Relaxed surfaces of TaBeSi (P63/mmc)

Miller indices refer to the conventional cell with roughly a = 3.6 Å, c = 6.6 Å. A slab's termination, or an adsorbate's site, needn't be the most stable one. Unless it was free, the lattice is the bulk crystal's, which may come from another functional.

A (10-12) slab (10 Be, 10 Si and 10 Ta atoms), relaxed in r2SCAN:
30
Lattice="3.6575 0 0 0 9.127 0 0 0 24.781" pbc="T T F"
Si 0 4.926 7.279
Be 1.829 0.526 7.406
Si 0 8.673 7.835
Ta 0 2.197 8.03
Be 1.829 4.095 7.966
Ta 1.829 6.724 8.012
Si 1.829 2.818 9.711
Be 0 7.424 9.687
Ta 1.829 0.177 10.114
Ta 0 4.75 10.109
Be 0 2.084 10.513
Si 1.829 6.658 10.51
Si 0 0.611 12.011
Be 1.829 5.178 12.02
Ta 1.829 2.531 12.39
Ta 0 7.095 12.39
Si 0 4.451 12.77
Be 1.829 9.011 12.761
Be 0 2.979 14.268
Si 1.829 7.532 14.271
Ta 0 0.312 14.672
Ta 1.829 4.885 14.667
Si 1.829 2.244 15.07
Be 0 6.766 15.094
Be 1.829 0.968 16.815
Ta 0 2.865 16.75
Ta 1.829 7.465 16.769
Si 0 5.516 16.946
Be 1.829 4.536 17.375
Si 0 0.137 17.502

A (20-23) slab (16 Be, 16 Si and 16 Ta atoms), relaxed in r2SCAN with the first 19 atoms held:
48
Lattice="3.6575 0 0 1.8288 16.2164 0 0 0 25.3808" pbc="T T F"
Ta 1.829 12.504 10.765
Si 3.658 14.454 10.872
Be 1.829 6.036 11.3
Ta 3.658 7.986 11.407
Be 1.829 9.936 11.514
Si 3.658 1.518 11.942
Ta 1.829 3.468 12.049
Si 3.658 5.418 12.156
Be 3.658 13.216 12.583
Ta 1.829 15.166 12.69
Be 1.829 0.899 12.797
Si 1.829 8.698 13.225
Ta 3.658 10.648 13.332
Si 1.829 12.598 13.439
Be 3.658 4.18 13.867
Ta 1.829 6.13 13.974
Be 3.658 8.08 14.081
Si 3.658 15.879 14.508
Ta 3.658 1.612 14.615
Be 1.829 0.638 7.405
Ta 3.657 2.247 7.826
Si 1.829 12.226 7.93
Si 1.829 15.942 7.956
Ta 3.657 14.075 8.417
Be 3.658 7.947 8.682
Be 3.658 11.5 8.709
Si 1.829 3.427 9.091
Ta 1.829 9.68 9.064
Si 1.829 7.057 9.268
Ta 3.658 5.204 9.674
Be 1.829 15.06 9.977
Ta 1.829 0.783 10.108
Be 3.658 2.714 10.211
Si 3.657 10.539 10.643
Si 1.829 3.573 14.736
Ta 3.658 13.372 15.136
Be 1.829 11.43 15.203
Be 1.829 15.252 15.405
Ta 1.829 8.964 15.713
Si 3.657 7.053 16.098
Ta 3.658 4.411 16.326
Si 3.658 10.864 16.266
Be 1.829 2.538 16.638
Be 1.829 6.157 16.704
Ta 3.658 16.163 16.971
Si 1.829 14.141 17.319
Si 3.658 1.829 17.449
Be 3.658 12.989 17.581

A (10-11) slab (20 Be, 20 Si and 20 Ta atoms), relaxed in r2SCAN with the first 26 atoms held:
60
Lattice="7.3151 0 0 1.8288 7.2939 0 0 0 29.1663" pbc="T T F"
Si 1.829 5.105 11.73
Si 5.486 5.105 11.73
Ta 3.658 3.167 11.968
Ta 7.315 3.167 11.968
Si 1.829 1.229 12.205
Si 5.486 1.229 12.205
Be 3.658 0.771 13.157
Be 7.315 0.771 13.157
Ta 3.658 6.126 13.394
Ta 7.315 6.126 13.394
Be 1.829 4.188 13.632
Be 5.486 4.188 13.632
Si 3.658 3.73 14.583
Si 7.315 3.73 14.583
Ta 1.829 1.792 14.821
Ta 5.486 1.792 14.821
Si 1.829 7.148 15.059
Si 5.486 7.148 15.059
Be 3.658 6.689 16.01
Be 7.315 6.689 16.01
Ta 1.829 4.751 16.248
Ta 5.486 4.751 16.248
Be 3.658 2.813 16.485
Be 7.315 2.813 16.485
Si 1.829 2.354 17.436
Si 5.486 2.354 17.436
Be 7.286 3.544 7.564
Be 1.822 6.83 7.903
Be 5.478 7.176 7.899
Ta 5.679 1.35 8.007
Ta 1.617 1.4 7.989
Si 7.246 6.045 8.369
Si 3.695 6.22 8.632
Si 3.655 2.551 8.954
Ta 1.824 4.398 9.275
Ta 5.484 4.386 9.291
Si 7.309 2.555 9.453
Be 1.925 2.106 10.314
Be 5.381 2.081 10.309
Ta 3.626 0.187 10.56
Ta 7.355 0.185 10.574
Be 3.66 5.569 10.743
Be 7.314 5.587 10.657
Ta 3.671 0.413 17.714
Ta 7.304 0.42 17.699
Si 3.658 5.795 17.896
Si 7.316 5.773 17.888
Be 1.831 5.336 18.885
Be 5.485 5.324 18.878
Ta 3.65 3.415 18.972
Ta 7.323 3.412 19.053
Be 1.825 1.518 19.406
Be 5.491 1.547 19.425
Ta 3.664 6.43 20.306
Ta 7.31 6.467 20.278
Si 3.65 1.112 20.525
Si 7.323 1.09 20.473
Si 1.75 4.486 20.885
Si 5.564 4.472 20.876
Be 3.654 3.703 21.449

A (11-24) slab (18 Be, 18 Si and 18 Ta atoms), relaxed in r2SCAN:
54
Lattice="6.3351 0 0 0 9.8325 0 0 0 24.6761" pbc="T T F"
Si 5.3 4.609 7.278
Si 1.035 9.525 7.278
Be 1.101 4.76 7.398
Be 5.234 9.676 7.398
Ta 0.023 2.093 7.688
Ta 6.312 7.01 7.688
Si 2.151 3.223 8.399
Si 4.184 8.14 8.399
Be 4.272 3.233 8.552
Be 2.063 8.149 8.552
Ta 3.137 0.746 8.758
Ta 3.198 5.663 8.758
Si 5.265 1.925 9.913
Be 1.089 1.994 9.913
Ta 6.332 4.416 9.921
Si 1.07 6.841 9.913
Be 5.246 6.91 9.913
Ta 0.003 9.333 9.921
Si 2.109 0.577 11.116
Be 4.209 0.557 11.123
Ta 3.184 3.048 11.113
Be 2.126 5.473 11.123
Si 4.227 5.493 11.116
Ta 3.151 7.965 11.113
Ta 0 1.669 12.338
Si 1.061 4.127 12.338
Be 5.284 4.127 12.338
Ta 0 6.586 12.338
Be 1.051 9.044 12.338
Si 5.274 9.044 12.338
Ta 3.151 0.29 13.563
Be 2.126 2.781 13.553
Si 4.227 2.762 13.56
Ta 3.184 5.206 13.563
Si 2.109 7.678 13.56
Be 4.209 7.698 13.553
Be 5.246 1.344 14.763
Si 1.07 1.413 14.763
Ta 6.332 3.839 14.755
Be 1.089 6.261 14.763
Si 5.265 6.33 14.763
Ta 0.003 8.755 14.755
Ta 3.198 2.592 15.918
Ta 3.137 7.508 15.918
Be 2.063 0.106 16.124
Be 4.272 5.022 16.124
Si 4.184 0.115 16.277
Si 2.151 5.031 16.277
Ta 6.312 1.245 16.989
Ta 0.023 6.161 16.989
Be 1.101 3.495 17.278
Be 5.234 8.411 17.278
Si 5.3 3.646 17.398
Si 1.035 8.562 17.398
